Relaxed structures: C2/c V2Se9(110) on Fm-3m Ar(100)

1 cell of V2Se9(110) on 5 of Ar(100), with [1-10] along [01-3]; the film is strained by +3.7% and −3.1% in the plane and −0.6% along its normal. The learned potential PET-MAD placed the film on the substrate, for up to three pairs of terminations. DFT then relaxed up to 6 Å on each side of the interface, with the rest of the substrate held and the rest of the film rigid, and the same atoms of each slab alone.

The interface (35 Ar, 54 Se and 12 V atoms), relaxed in r2SCAN+rVV10:
101
Lattice="3.6603 7.3206 0 -7.3206 3.6603 0 0 0 56" pbc="T T F"
Ar -3.716 3.652 6.59
Ar -0.056 3.652 6.59
Ar -3.716 7.312 6.59
Ar -0.056 7.312 6.59
Ar 3.604 7.312 6.59
Ar -1.859 1.823 9.33
Ar -5.52 5.484 9.33
Ar -1.859 5.484 9.33
Ar 1.801 5.484 9.33
Ar -1.859 9.144 9.33
Ar 0 0 12.058
Ar -3.66 3.66 12.058
Ar 0 3.66 12.058
Ar -3.66 7.321 12.058
Ar 0 7.321 12.058
Ar -1.83 1.83 14.646
Ar -5.49 5.49 14.646
Ar -1.83 5.49 14.646
Ar 1.83 5.49 14.646
Ar -1.83 9.151 14.646
Ar 0 0 17.234
Ar -3.66 3.66 17.234
Ar 0 3.66 17.234
Ar -3.66 7.321 17.234
Ar 0 7.321 17.234
Ar -1.773 1.732 19.842
Ar -1.788 5.49 19.824
Ar 1.85 5.382 19.996
Ar -1.778 9.191 19.991
Ar -5.411 5.48 20.382
Ar 3.426 7.228 22.696
Ar -3.114 7.193 22.78
Ar -1.954 3.639 22.873
Ar 0.119 8.103 24.134
Ar 1.144 4.608 24.183
Se -4.869 4.264 25.222
Se -2.134 5.745 26.068
Se 0.591 1.25 26.412
V -4.589 5.908 26.949
Se -3.624 8.12 27.336
Se -1.384 4.077 27.557
Se 0.623 6.861 27.798
Se 1.359 4.032 27.971
Se -0.667 8.78 27.973
V -1.788 6.479 28.428
Se -3.965 4.986 28.923
Se -1.426 1.939 30.009
Se -7.041 3.668 29.955
V 0.111 7.785 30.105
Se -1.054 5.627 30.661
Se -2.362 7.524 30.676
Se 2.102 6.17 30.848
Se -3.687 2.798 31.056
Se -5.877 6.111 32.081
V -0.542 0.863 32.189
Se 0.487 8.422 32.587
Se -0.413 3.116 33.275
Se -2.689 10.154 33.283
Se -3.58 4.841 33.975
V -6.22 5.086 34.368
Se 2.775 7.154 34.476
Se -3.042 3.195 35.568
Se -5.155 7.115 35.66
Se -0.681 5.742 35.824
Se -1.924 7.672 35.868
V -3.143 5.546 36.473
Se 0.3 2.337 36.572
Se -5.297 4.048 36.578
Se 2.674 6.256 37.979
Se 0.957 8.206 37.976
V -1.198 6.71 38.088
Se -2.416 4.583 38.693
Se -3.657 6.514 38.74
Se 0.818 5.137 38.9
Se -1.299 9.059 38.995
Se 0.204 1.438 40.079
V 1.878 7.172 40.188
Se -0.753 7.41 40.585
Se -1.653 2.104 41.273
Se -3.929 9.142 41.282
Se -4.82 3.83 41.973
V -0.139 0.414 42.367
Se 1.535 6.143 42.475
Se -4.282 2.183 43.567
Se 0.925 2.442 43.658
Se -3.24 6.666 43.835
Se -1.947 4.771 43.901
V -4.426 4.53 44.469
Se -0.897 1.327 44.624
Se -2.909 10.378 44.565
Se -0.356 7.378 45.709
V -2.579 5.778 46.098
Se 1.598 4.625 46.48
Se -3.684 3.536 46.653
Se -4.972 5.447 46.742
Se -2.929 8.206 46.954
Se -0.65 4.207 47.215
V 0.317 6.418 47.641
Se 2.507 7.3 48.18
Se -2.174 6.58 48.473
Se 0.694 8.045 49.382

The strained slab of C2/c V2Se9(110) alone (54 Se and 12 V atoms), relaxed in r2SCAN+rVV10:
66
Lattice="3.6603 7.3206 0 -7.3206 3.6603 0 0 0 38.4" pbc="T T F"
Se -4.848 4.223 7.128
Se -2.105 5.719 7.94
Se -6.694 4.847 8.349
V -4.554 5.881 8.839
Se -3.584 8.095 9.194
Se -1.35 4.055 9.434
Se 0.649 6.85 9.672
Se 1.383 4.024 9.798
Se -0.639 8.767 9.861
V -1.767 6.455 10.298
Se -3.932 4.971 10.818
Se -6.998 3.637 11.824
Se -1.377 1.912 11.882
V 0.155 7.765 11.982
Se -1.015 5.609 12.534
Se -2.319 7.508 12.557
Se 2.143 6.14 12.715
Se -3.636 2.775 12.936
Se -5.823 6.08 13.952
V -0.488 0.832 14.06
Se 0.542 8.391 14.458
Se -0.358 3.086 15.146
Se -2.635 10.123 15.154
Se -3.526 4.811 15.846
V -6.166 5.055 16.239
Se 2.829 7.124 16.348
Se -2.988 3.164 17.439
Se -5.101 7.084 17.531
Se -0.626 5.711 17.695
Se -1.869 7.641 17.739
V -3.088 5.515 18.344
Se 0.354 2.307 18.443
Se -5.243 4.017 18.449
Se 1.011 8.175 19.847
Se 2.728 6.225 19.85
V -1.144 6.68 19.959
Se -2.362 4.552 20.564
Se -3.603 6.483 20.611
Se 0.872 5.106 20.771
Se -1.245 9.028 20.866
Se 0.258 1.408 21.95
V 1.932 7.141 22.059
Se -0.698 7.38 22.456
Se -1.598 2.074 23.144
Se -3.874 9.111 23.153
Se -4.766 3.799 23.844
V -0.085 0.383 24.238
Se 1.589 6.112 24.346
Se -4.228 2.152 25.438
Se 0.98 2.412 25.529
Se -3.186 6.635 25.706
Se -1.893 4.74 25.773
V -4.371 4.499 26.34
Se -2.855 10.347 26.436
Se -0.843 1.296 26.496
Se -0.302 7.347 27.58
V -2.525 5.747 27.969
Se 1.652 4.594 28.352
Se -3.63 3.505 28.524
Se -4.918 5.416 28.613
Se -2.875 8.175 28.825
Se -0.596 4.177 29.087
V 0.371 6.387 29.512
Se 2.561 7.27 30.051
Se -2.12 6.549 30.344
Se 0.749 8.014 31.253
